Relaxed structures from a DFT study of interstitial H near the interface of SiO2 on 4H-SiC(1-100)

They can include metastable forms and reference structures, such as a clean host or a free molecule. Learned potentials proposed many of the starting structures, and made any amorphous part.

A periodic cell (C80H5O69Si112, charge -1), relaxed in r2SCAN:
266
Lattice="12.3112 0 0 0 10.0772 0 -0.1149 0.7693 25.09" pbc="T T T"
Si 7.633 5.17 0.186
Si 4.537 5.282 0.171
C 7.769 7.075 0.2
C 1.497 7.186 0.233
C 4.611 7.196 0.152
H 3.04 10.035 0.169
Si 10.758 5.148 0.349
Si 1.487 5.295 0.31
C 10.75 7.04 0.37
C 6.083 4.581 1.046
Si 6.104 2.696 1.133
Si 3.035 2.787 1.123
C 9.161 4.546 1.123
Si 3.062 7.768 1.13
Si 6.17 7.778 1.052
Si 9.193 2.701 1.222
Si 12.303 2.654 1.155
C -0.003 4.541 1.169
C 3.042 4.681 1.178
Si 9.221 7.764 1.196
Si 12.289 7.765 1.183
C 3.049 9.636 1.193
C 12.241 9.643 1.188
C 6.174 9.661 1.154
C 9.199 9.659 1.174
Si 1.505 0.201 2.042
Si 4.598 0.21 2.021
C 1.535 2.093 2.026
C 4.56 2.108 1.998
Si 7.671 0.196 2.087
Si 10.73 0.192 2.094
C 7.64 2.092 2.06
C 10.75 2.087 2.066
C 6.155 7.123 2.846
Si 6.117 5.223 2.872
Si 9.187 5.218 2.913
Si 12.289 5.207 2.947
Si 3.051 5.256 2.945
C 3.058 7.145 2.913
C 9.213 7.115 2.942
C 12.292 7.108 2.938
Si 1.518 2.714 3.817
Si 4.577 2.717 3.797
Si 7.657 2.712 3.825
Si 10.748 2.71 3.834
C 1.517 4.604 3.834
C 4.594 4.608 3.795
C 7.65 4.6 3.794
C 10.732 4.598 3.808
Si 7.669 7.742 3.809
Si 10.753 7.739 3.836
Si 1.518 7.755 3.826
Si 4.608 7.76 3.782
C 1.504 9.643 3.817
C 4.599 9.649 3.798
C 7.672 9.63 3.84
C 10.741 9.628 3.848
Si 3.05 0.195 4.7
Si 6.128 0.194 4.707
Si 9.207 0.188 4.733
Si 12.285 0.195 4.724
C 3.05 2.09 4.691
C 6.119 2.088 4.685
C 9.204 2.086 4.709
C 12.286 2.091 4.707
Si 1.509 5.233 5.617
Si 4.593 5.233 5.577
Si 7.662 5.232 5.584
Si 10.74 5.23 5.593
C 1.513 7.13 5.604
C 4.601 7.132 5.563
C 7.669 7.125 5.581
C 10.748 7.123 5.603
Si -0.025 2.715 6.495
Si 3.038 2.715 6.474
Si 6.125 2.712 6.46
Si 9.212 2.712 6.49
C 3.062 4.606 6.477
C 6.124 4.599 6.456
C 9.206 4.601 6.475
C 12.266 4.604 6.485
Si 9.208 7.748 6.489
Si -0.03 7.755 6.505
Si 3.06 7.755 6.482
Si 6.134 7.752 6.471
C -0.03 9.642 6.494
C 3.045 9.643 6.474
C 6.131 9.64 6.475
C 9.212 9.637 6.498
C 4.59 2.088 7.319
C 1.504 2.1 7.364
C 7.667 2.086 7.352
C 10.746 2.095 7.391
Si 1.506 10.287 7.383
Si 4.586 10.271 7.355
Si 7.67 10.27 7.372
Si 10.75 10.273 7.398
Si 6.121 5.229 8.232
C 6.144 7.122 8.235
Si 3.054 5.244 8.264
Si 9.211 5.231 8.263
Si 12.269 5.243 8.271
C 3.067 7.135 8.259
C 9.206 7.123 8.261
C 12.267 7.133 8.282
Si 4.587 2.712 9.079
Si 7.661 2.711 9.129
C 1.498 4.635 9.094
C 7.657 4.598 9.091
Si 4.621 7.743 9.138
Si 7.671 7.752 9.148
C 4.591 9.621 9.115
C 7.675 9.638 9.142
Si 1.493 2.749 9.189
Si 10.74 2.717 9.187
C 4.607 4.606 9.16
C 10.731 4.611 9.21
Si 1.513 7.746 9.161
Si 10.725 7.751 9.182
C 1.493 9.635 9.154
C 10.744 9.633 9.17
C 3.068 2.041 9.901
C 6.105 2.077 9.949
C 9.194 2.081 10.035
Si 3.052 10.239 10.01
Si 6.118 10.272 9.99
C 12.254 2.066 10.057
Si -0.039 10.27 10.085
Si 9.214 10.274 10.051
Si 7.646 5.233 10.839
Si 1.503 5.156 10.91
C 1.52 7.121 10.924
C 4.663 7.13 10.921
C 7.672 7.132 10.931
Si 4.659 5.243 10.984
Si 10.711 5.262 11.029
C 10.704 7.155 10.991
Si 2.947 2.763 11.578
Si 0.527 2.994 11.59
Si 6.026 2.683 11.702
Si 9.172 2.684 11.813
C 3.089 4.639 11.769
C 6.209 4.555 11.844
C 9.117 4.558 11.775
Si 3.096 7.706 11.766
Si -0.023 7.767 11.802
Si 6.162 7.811 11.825
C 3.059 9.575 11.792
C 6.12 9.68 11.756
C 9.2 9.681 11.837
Si 9.165 7.811 11.866
C -0.042 9.648 11.888
C 12.223 4.713 11.961
C 4.493 2.111 12.569
C 7.55 2.115 12.603
Si 4.569 10.305 12.641
C 1.642 1.988 12.75
Si 1.553 10.205 12.712
Si 7.624 10.331 12.658
Si 10.728 10.242 12.837
C 10.4 1.99 13.054
O 8.688 4.95 13.145
O 3.277 6.968 13.243
H 11.272 2.595 13.295
O 12.249 7.138 13.321
Si 7.145 4.444 13.5
Si 3.006 5.369 13.456
O 6.374 7.507 13.46
O 8.962 7.554 13.502
Si 0.08 5.54 13.624
O 7.304 2.833 13.873
H 9.809 2.023 13.983
O 2.147 2.491 14.02
H 4.613 9.838 14.045
Si 3.792 2.787 14.112
O 1.568 5.259 14.189
O 1.704 9.622 14.224
O 7.608 9.729 14.183
O 3.997 4.419 14.347
Si 7.653 8.099 14.325
O 10.84 9.649 14.373
O 6.619 5.121 14.836
O 11.4 5.152 14.847
O 4.278 2.093 15.473
Si 1.782 8.949 15.678
O 2.824 7.697 15.772
O 7.67 7.825 15.925
Si 11.212 9.353 15.917
O 0.269 8.478 16.052
Si 11.382 4.712 16.395
Si 6.153 5.139 16.374
O 11.041 3.128 16.474
O 5.134 6.395 16.51
O 11.524 0.629 16.737
O 9.984 8.655 16.682
O 2.324 10.078 16.73
Si 4.252 2.825 16.909
Si 4.024 7.498 16.853
O 5.539 3.776 16.996
O 3.005 3.838 17.101
O 0.512 4.93 17.143
O 4.661 8.999 17.112
O 7.522 5.22 17.181
O 10.212 5.49 17.181
Si 8.505 8.342 17.249
Si 11.722 2.029 17.444
O 0.964 2.409 17.699
Si 3.621 10.134 17.709
Si 1.578 3.906 17.829
O 4.218 1.551 17.921
Si 8.832 5.529 18.02
O 7.773 9.633 17.969
O 3.28 7.081 18.24
O 8.633 7.13 18.36
O 11.062 2.112 18.915
O 8.89 4.361 19.165
O 3.2 9.59 19.183
O 1.846 4.307 19.373
Si 8.026 10.198 19.501
Si 3.348 8.014 19.562
O 9.602 9.791 19.616
O 7.895 1.78 19.789
O 4.828 7.781 20.161
Si 8.571 3.24 20.322
O 11.702 8.147 20.341
Si 11.302 2.147 20.516
O 2.097 7.613 20.478
O 7.029 9.312 20.484
Si 10.685 9.368 20.736
Si 1.226 4.328 20.862
O 0.216 3.073 21.004
O 0.41 5.728 21.045
O 11.557 10.707 21.04
O 9.925 2.776 21.087
Si 0.622 7.338 21.067
Si 6.124 8.064 21.077
O 6.942 6.667 21.238
O 7.8 4.167 21.449
O 2.45 4.139 21.942
O 9.686 8.975 21.936
Si 7.814 5.642 22.162
O 9.252 6.426 22.343
O 5.505 8.335 22.541
O 0.622 7.894 22.572
Si 9.385 7.893 23.065
O 2.941 8.963 23.107
Si 2.751 4.51 23.489
Si 1.409 8.791 23.643
Si 4.478 8.929 23.615
O 4.101 5.423 23.747
O 7.321 5.47 23.71
O 0.771 10.305 23.678
O 4.969 10.497 23.731
O 7.65 0.902 23.853
O 10.498 0.874 23.883
O 1.464 5.426 23.897
O 8.007 8.242 23.895
H 10.7 5.502 24.028
O 10.661 8.13 24.041
Si 11.987 1.04 24.562
Si 6.174 1.121 24.552
Si 9.074 1.209 24.598
O 2.865 3.263 24.562
O 5.964 2.731 24.739
O -0.088 2.66 24.76
O 9.085 2.832 24.807

A periodic cell (C80H5O69Si112, charge -1), relaxed in r2SCAN:
266
Lattice="12.3112 0 0 0 10.0772 0 -0.1149 0.7693 25.09" pbc="T T T"
C 4.617 7.201 0.146
Si 7.633 5.172 0.184
Si 4.541 5.286 0.168
C 7.768 7.077 0.201
C 1.504 7.199 0.232
H 3.051 10.043 0.168
Si 10.762 5.155 0.343
Si 1.492 5.308 0.312
C 10.751 7.047 0.361
C 6.085 4.584 1.045
Si 6.108 2.7 1.133
Si 3.04 2.793 1.121
C 9.166 4.551 1.118
Si 3.07 7.775 1.128
Si 6.173 7.781 1.054
Si -0.003 2.664 1.152
Si 9.198 2.707 1.22
C 0.003 4.55 1.165
C 3.047 4.688 1.176
Si 9.224 7.768 1.194
Si 12.291 7.774 1.175
C 3.057 9.643 1.191
C 6.18 9.664 1.153
C 9.205 9.664 1.171
C 12.247 9.652 1.184
Si 1.512 0.206 2.037
Si 4.606 0.215 2.021
C 1.54 2.099 2.021
C 4.564 2.112 1.998
Si 7.677 0.201 2.087
Si 10.736 0.199 2.092
C 7.645 2.097 2.059
C 10.758 2.093 2.061
C 6.16 7.127 2.848
Si 6.122 5.227 2.873
Si 9.193 5.222 2.912
Si 12.296 5.213 2.942
Si 3.059 5.261 2.943
C -0.013 7.115 2.93
C 3.067 7.15 2.91
C 9.219 7.12 2.941
Si 1.526 2.717 3.811
Si 4.586 2.72 3.799
Si 7.664 2.716 3.827
Si 10.756 2.715 3.829
C 1.524 4.608 3.832
C 4.596 4.611 3.796
C 7.657 4.605 3.792
C 10.744 4.603 3.802
Si 7.675 7.747 3.811
Si 10.761 7.744 3.832
Si 1.525 7.758 3.818
Si 4.615 7.763 3.783
C 1.512 9.645 3.812
C 7.68 9.635 3.84
C 10.748 9.633 3.845
C 4.608 9.652 3.799
Si -0.018 0.195 4.719
Si 3.059 0.194 4.697
Si 6.136 0.201 4.711
Si 9.214 0.197 4.731
C -0.013 2.092 4.701
C 3.054 2.09 4.689
C 6.125 2.093 4.688
C 9.216 2.092 4.7
Si 1.518 5.235 5.614
Si 4.6 5.233 5.58
Si 7.67 5.236 5.588
Si 10.752 5.233 5.588
C 1.523 7.13 5.595
C 4.608 7.133 5.564
C 7.677 7.13 5.583
C 10.761 7.127 5.597
Si -0.021 2.716 6.482
Si 3.054 2.713 6.466
Si 6.144 2.713 6.475
Si 9.217 2.717 6.485
C -0.029 4.605 6.49
C 3.062 4.604 6.487
C 6.126 4.601 6.452
C 9.224 4.606 6.459
Si 3.068 7.748 6.479
Si -0.018 7.751 6.497
Si 6.143 7.761 6.473
Si 9.22 7.761 6.483
C -0.018 9.639 6.49
C 3.055 9.637 6.472
C 6.141 9.647 6.477
C 9.222 9.647 6.495
C 4.586 2.085 7.319
C 1.513 2.088 7.36
C 7.691 2.103 7.35
C 10.765 2.099 7.378
Si 1.518 10.27 7.377
Si 4.595 10.268 7.357
Si 7.682 10.296 7.377
Si 10.76 10.278 7.39
Si 6.138 5.243 8.219
Si 9.221 5.255 8.235
C 6.145 7.133 8.235
C 9.233 7.144 8.249
Si -0.037 5.231 8.282
Si 3.065 5.225 8.281
C -0.02 7.123 8.277
C 3.066 7.116 8.261
C 7.677 4.659 9.033
Si 1.503 2.702 9.142
Si 4.584 2.702 9.08
C 1.502 4.591 9.149
Si 4.622 7.731 9.137
Si 7.689 7.758 9.143
C 4.588 9.604 9.117
C 7.685 9.639 9.141
Si 10.768 2.718 9.169
Si 7.698 2.774 9.187
C 4.619 4.596 9.168
C 10.735 4.617 9.203
Si 1.524 7.745 9.153
Si 10.747 7.759 9.166
C 1.511 9.633 9.157
C 10.771 9.638 9.162
C 6.07 2.01 9.85
C 3.059 2.051 9.954
C 9.257 2.064 10.004
Si 3.069 10.228 10.022
Si 6.116 10.256 9.99
Si 9.231 10.281 10.035
C -0.004 2.104 10.089
Si -0.019 10.277 10.078
Si 7.674 5.204 10.82
Si 1.495 5.228 10.921
C 1.525 7.121 10.935
C 4.665 7.114 10.924
C 7.698 7.149 10.919
Si 4.651 5.217 10.991
Si 10.728 5.279 11.018
C 10.723 7.168 10.97
Si 6.693 2.924 11.28
Si 3.047 2.698 11.665
Si 9.226 2.716 11.77
C 3.042 4.582 11.766
C 9.154 4.601 11.803
Si 3.116 7.689 11.78
Si -0.032 7.769 11.799
Si 6.188 7.803 11.811
Si 9.18 7.83 11.85
C 3.062 9.557 11.807
C 6.12 9.689 11.77
C 9.222 9.707 11.83
Si -0.026 2.755 11.895
C 6.197 4.616 11.876
C -0.037 4.652 11.917
C -0.023 9.627 11.882
C 1.559 2.054 12.645
C 7.652 2.114 12.664
C 10.753 2.098 12.703
Si 1.555 10.224 12.69
Si 4.57 10.225 12.712
Si 7.64 10.34 12.661
C 4.319 1.998 12.834
Si 10.756 10.311 12.782
H 5.286 2.491 12.899
O 8.689 4.931 13.179
O 3.3 6.916 13.242
O 12.206 7.111 13.303
O 6.399 7.477 13.443
Si 7.132 4.444 13.52
Si 2.976 5.329 13.469
O 8.992 7.563 13.491
Si 0.061 5.512 13.597
H 10.689 2.503 13.722
O 7.271 2.827 13.879
O 1.864 2.546 14.008
H 4.634 9.635 14.068
O 1.537 5.297 14.2
O 7.613 9.713 14.179
O 1.727 9.751 14.242
Si 3.485 2.723 14.279
Si 7.667 8.083 14.307
O 3.875 4.335 14.411
O 10.813 9.848 14.367
O 11.36 5.084 14.787
O 6.586 5.104 14.861
O 3.921 2.037 15.646
O 2.788 7.755 15.748
Si 1.75 9.011 15.674
O 7.65 7.793 15.906
Si 11.176 9.416 15.884
O 0.224 8.523 15.955
Si 11.303 4.68 16.346
Si 6.062 5.13 16.38
O 11 3.091 16.456
O 5.044 6.393 16.487
O 9.95 8.669 16.603
O 11.506 0.608 16.821
Si 3.964 7.524 16.85
O 2.246 10.078 16.807
O 5.454 3.731 16.938
Si 4.127 2.84 17.028
O 0.408 4.949 17.133
O 10.078 5.439 17.063
Si 8.492 8.337 17.215
O 4.597 9.023 17.153
O 2.959 3.937 17.25
O 7.372 5.238 17.278
Si 11.695 2.037 17.467
O 0.934 2.447 17.692
Si 3.551 10.143 17.78
Si 1.48 3.966 17.872
O 7.76 9.626 17.938
O 4.134 1.567 18.049
Si 8.761 5.518 17.998
O 3.208 7.088 18.225
O 8.645 7.129 18.328
O 11.053 2.163 18.942
O 8.875 4.354 19.146
O 3.138 9.565 19.244
O 1.681 4.368 19.418
Si 7.995 10.192 19.473
Si 3.296 7.98 19.577
O 9.572 9.79 19.604
O 7.862 1.777 19.761
O 4.786 7.739 20.151
Si 8.534 3.237 20.307
O 11.666 8.143 20.352
O 6.986 9.301 20.44
Si 11.26 2.151 20.548
O 2.053 7.539 20.488
Si 10.647 9.367 20.733
Si 1.139 4.344 20.932
O 11.521 10.703 21.038
O 9.869 2.762 21.097
O 0.158 3.069 21.091
O 0.315 5.732 21.149
Si 0.573 7.333 21.099
Si 6.09 8.054 21.051
O 6.922 6.666 21.224
O 7.765 4.174 21.428
O 2.415 4.149 21.948
O 9.642 8.982 21.93
Si 7.792 5.644 22.154
O 9.231 6.429 22.334
O 5.488 8.343 22.516
O 0.602 7.938 22.581
Si 9.359 7.895 23.06
O 2.943 8.972 23.102
Si 2.746 4.519 23.491
Si 1.415 8.813 23.647
Si 4.481 8.935 23.609
O 4.101 5.427 23.742
O 7.311 5.473 23.705
O 0.787 10.331 23.682
O 4.978 10.499 23.727
O 7.656 0.907 23.851
O 10.506 0.883 23.88
O 1.466 5.443 23.898
O 7.984 8.244 23.893
H 10.706 5.51 24.021
O 10.638 8.137 24.031
Si 6.181 1.124 24.552
Si 11.993 1.056 24.561
Si 9.081 1.215 24.596
O 2.865 3.271 24.561
O 5.967 2.734 24.739
O -0.083 2.675 24.756
O 9.089 2.838 24.805

A periodic cell (C80H5O69Si112, charge +1), relaxed in r2SCAN:
266
Lattice="12.3112 0 0 0 10.0772 0 -0.1149 0.7693 25.09" pbc="T T T"
Si 7.631 5.179 0.184
Si 4.535 5.295 0.168
C 7.765 7.084 0.197
C 1.498 7.198 0.239
C 4.606 7.208 0.162
H 3.041 10.046 0.17
Si 10.757 5.161 0.343
Si 1.488 5.308 0.305
C 10.747 7.052 0.369
C 6.081 4.594 1.049
Si 6.168 7.79 1.047
Si 6.101 2.709 1.127
Si 12.302 2.668 1.147
Si 3.035 2.8 1.117
C 9.161 4.559 1.123
Si 3.06 7.781 1.129
Si 9.191 2.714 1.214
C -0.003 4.554 1.167
C 3.042 4.693 1.179
Si 9.218 7.777 1.19
Si 12.287 7.778 1.176
C 3.049 9.649 1.195
C 6.172 9.673 1.154
C 9.198 9.672 1.171
C 12.241 9.656 1.186
Si 1.504 0.214 2.033
Si 4.599 0.223 2.015
C 1.534 2.106 2.024
C 4.559 2.12 2
Si 7.67 0.209 2.08
Si 10.729 0.205 2.085
C 7.638 2.105 2.058
C 10.749 2.1 2.062
Si 6.115 5.238 2.865
Si 9.186 5.233 2.905
Si 12.289 5.222 2.937
Si 3.051 5.271 2.938
C 6.154 7.138 2.851
C 9.212 7.129 2.944
C 12.291 7.123 2.939
C 3.059 7.159 2.919
Si 1.518 2.729 3.803
Si 4.577 2.732 3.787
Si 7.655 2.728 3.814
Si 10.746 2.725 3.819
C 1.517 4.618 3.834
C 4.591 4.622 3.799
C 7.649 4.616 3.792
C 10.733 4.613 3.807
Si 1.518 7.769 3.817
Si 4.609 7.774 3.776
Si 7.669 7.758 3.803
Si 10.753 7.755 3.827
C 7.674 9.646 3.843
C 10.742 9.643 3.848
C 1.505 9.657 3.818
C 4.601 9.662 3.802
Si 3.053 0.207 4.69
Si 6.129 0.21 4.701
Si 9.21 0.205 4.724
Si 12.285 0.208 4.713
C 3.049 2.103 4.691
C 6.117 2.103 4.686
C 9.203 2.102 4.704
C 12.285 2.105 4.7
Si 1.509 5.252 5.602
Si 4.593 5.252 5.57
Si 7.661 5.251 5.569
Si 10.739 5.251 5.58
C 1.515 7.146 5.606
C 4.602 7.148 5.571
C 7.671 7.143 5.587
C 10.752 7.141 5.606
Si 6.128 2.729 6.447
Si 3.046 2.731 6.453
Si 9.206 2.732 6.469
Si 12.275 2.734 6.463
C 3.056 4.622 6.485
C 6.124 4.617 6.456
C 9.204 4.621 6.469
C 12.269 4.622 6.487
Si -0.026 7.769 6.495
Si 3.062 7.768 6.475
Si 6.137 7.771 6.467
Si 9.213 7.77 6.48
C -0.025 9.656 6.499
C 3.05 9.656 6.48
C 6.135 9.658 6.484
C 9.221 9.657 6.504
C 1.498 2.105 7.341
C 4.587 2.102 7.32
C 7.668 2.105 7.346
C 10.746 2.115 7.375
Si 1.511 10.287 7.371
Si 4.59 10.283 7.352
Si 7.679 10.288 7.365
Si 10.759 10.293 7.395
Si 6.128 5.252 8.218
Si 9.205 5.26 8.24
C 6.147 7.145 8.246
Si 3.059 5.254 8.262
Si 12.258 5.259 8.261
C 3.064 7.147 8.273
C -0.031 7.15 8.291
C 9.218 7.152 8.264
Si 1.484 2.734 9.087
Si 4.6 2.731 9.06
Si 7.667 2.735 9.107
Si 10.73 2.747 9.141
C 1.489 4.62 9.131
C 7.659 4.622 9.089
Si 4.623 7.763 9.14
Si 7.684 7.775 9.145
C 4.595 9.647 9.134
C 7.695 9.66 9.147
C 4.612 4.62 9.154
C 10.719 4.639 9.192
Si 1.519 7.773 9.158
Si 10.737 7.785 9.179
C 1.508 9.66 9.169
C 10.775 9.671 9.195
C 3.035 2.074 9.908
C 6.113 2.092 9.945
C 9.2 2.107 10.019
Si 3.057 10.245 10.032
Si 6.142 10.285 9.985
C -0.031 2.131 10.052
Si 0 10.298 10.114
Si 9.231 10.299 10.056
Si 7.653 5.258 10.833
Si 1.481 5.279 10.884
C 4.672 7.143 10.934
C 7.695 7.156 10.934
Si 4.671 5.26 10.954
Si 10.697 5.309 10.986
C 1.526 7.155 10.952
C 10.722 7.2 10.997
Si 3.102 2.813 11.534
Si 6.083 2.694 11.688
C 3.049 4.634 11.698
Si 9.222 2.712 11.786
Si 12.215 2.84 11.766
C 6.208 4.564 11.838
C 9.122 4.588 11.778
Si 3.125 7.682 11.814
Si -0.019 7.79 11.839
Si 6.19 7.819 11.822
C 3.086 9.577 11.829
C 6.169 9.692 11.753
C 12.242 4.682 11.87
Si 9.182 7.846 11.887
C 9.252 9.726 11.861
C 0.048 9.683 11.961
O 1.548 2.426 12.327
C 4.493 2.083 12.53
C 7.617 2.131 12.631
Si 4.623 10.271 12.621
C 10.8 2.114 12.716
Si 7.67 10.341 12.686
Si 10.8 10.305 12.837
Si 1.663 10.039 12.946
O 8.681 4.965 13.15
O 3.296 6.854 13.26
O 12.202 7.073 13.319
Si 2.965 5.265 13.439
O 6.372 7.505 13.449
Si 7.134 4.458 13.503
O 8.966 7.581 13.517
C 1.897 1.755 13.649
Si 0.026 5.475 13.59
H 10.73 2.562 13.717
O 7.3 2.847 13.874
H 4.655 9.879 14.046
Si 3.668 2.539 14.096
O 1.509 5.12 14.118
O 1.77 9.06 14.209
O 7.605 9.728 14.199
O 3.807 4.176 14.317
Si 7.634 8.094 14.342
H 1.12 2.043 14.365
O 10.879 9.841 14.412
O 11.361 5.018 14.789
O 6.515 5.096 14.812
O 4.09 1.884 15.478
Si 1.706 8.638 15.759
O 7.575 7.779 15.924
Si 11.156 9.336 15.946
O 2.681 7.354 15.957
O 0.136 8.346 16.05
O 11.07 3.001 16.421
Si 11.369 4.598 16.362
Si 6.126 4.978 16.377
O 5.065 6.177 16.594
O 9.867 8.641 16.58
O 2.261 9.878 16.666
Si 4.207 2.66 16.906
O 5.545 3.545 16.866
O 11.53 10.59 16.877
Si 3.957 7.263 16.976
O 3.023 3.737 17.148
O 0.515 4.827 17.075
O 7.51 5.068 17.148
O 10.189 5.372 17.128
O 4.565 8.791 17.104
Si 8.434 8.289 17.243
Si 11.725 1.961 17.486
O 0.981 2.324 17.675
Si 3.545 9.956 17.681
Si 1.569 3.833 17.841
O 4.165 1.368 17.886
Si 8.815 5.434 17.99
O 7.726 9.568 17.993
O 8.61 7.039 18.295
O 3.297 6.881 18.401
O 11.076 2.16 18.941
O 3.084 9.451 19.146
O 8.887 4.309 19.163
O 1.772 4.265 19.375
Si 8.024 10.162 19.516
Si 3.328 7.921 19.647
O 9.605 9.75 19.587
O 7.897 1.745 19.792
O 4.826 7.814 20.211
Si 8.563 3.204 20.34
O 11.7 8.113 20.347
O 7.046 9.292 20.52
Si 11.296 2.13 20.552
O 2.097 7.538 20.584
Si 10.682 9.339 20.725
Si 1.199 4.305 20.89
O 11.555 10.678 21.02
O 9.911 2.741 21.114
O 0.21 3.038 21.067
O 0.366 5.693 21.077
Si 0.593 7.3 21.114
Si 6.133 8.056 21.118
O 6.936 6.648 21.25
O 7.799 4.152 21.452
O 2.451 4.144 21.938
O 9.677 8.968 21.926
Si 7.814 5.626 22.169
O 9.248 6.42 22.352
O 0.582 7.888 22.606
O 5.522 8.325 22.584
Si 9.377 7.893 23.062
O 2.936 8.956 23.105
Si 2.755 4.518 23.484
Si 1.403 8.796 23.643
Si 4.471 8.935 23.622
O 4.103 5.433 23.748
O 7.321 5.46 23.718
O 0.774 10.314 23.677
O 4.957 10.505 23.734
O 7.645 0.912 23.851
O 10.498 0.886 23.878
O 1.468 5.434 23.897
O 8.001 8.25 23.895
H 10.702 5.509 24.024
O 10.647 8.147 24.044
Si 6.169 1.131 24.544
Si 11.988 1.052 24.553
Si 9.072 1.221 24.588
O 2.867 3.273 24.563
O 5.958 2.741 24.739
O -0.086 2.672 24.758
O 9.082 2.844 24.804
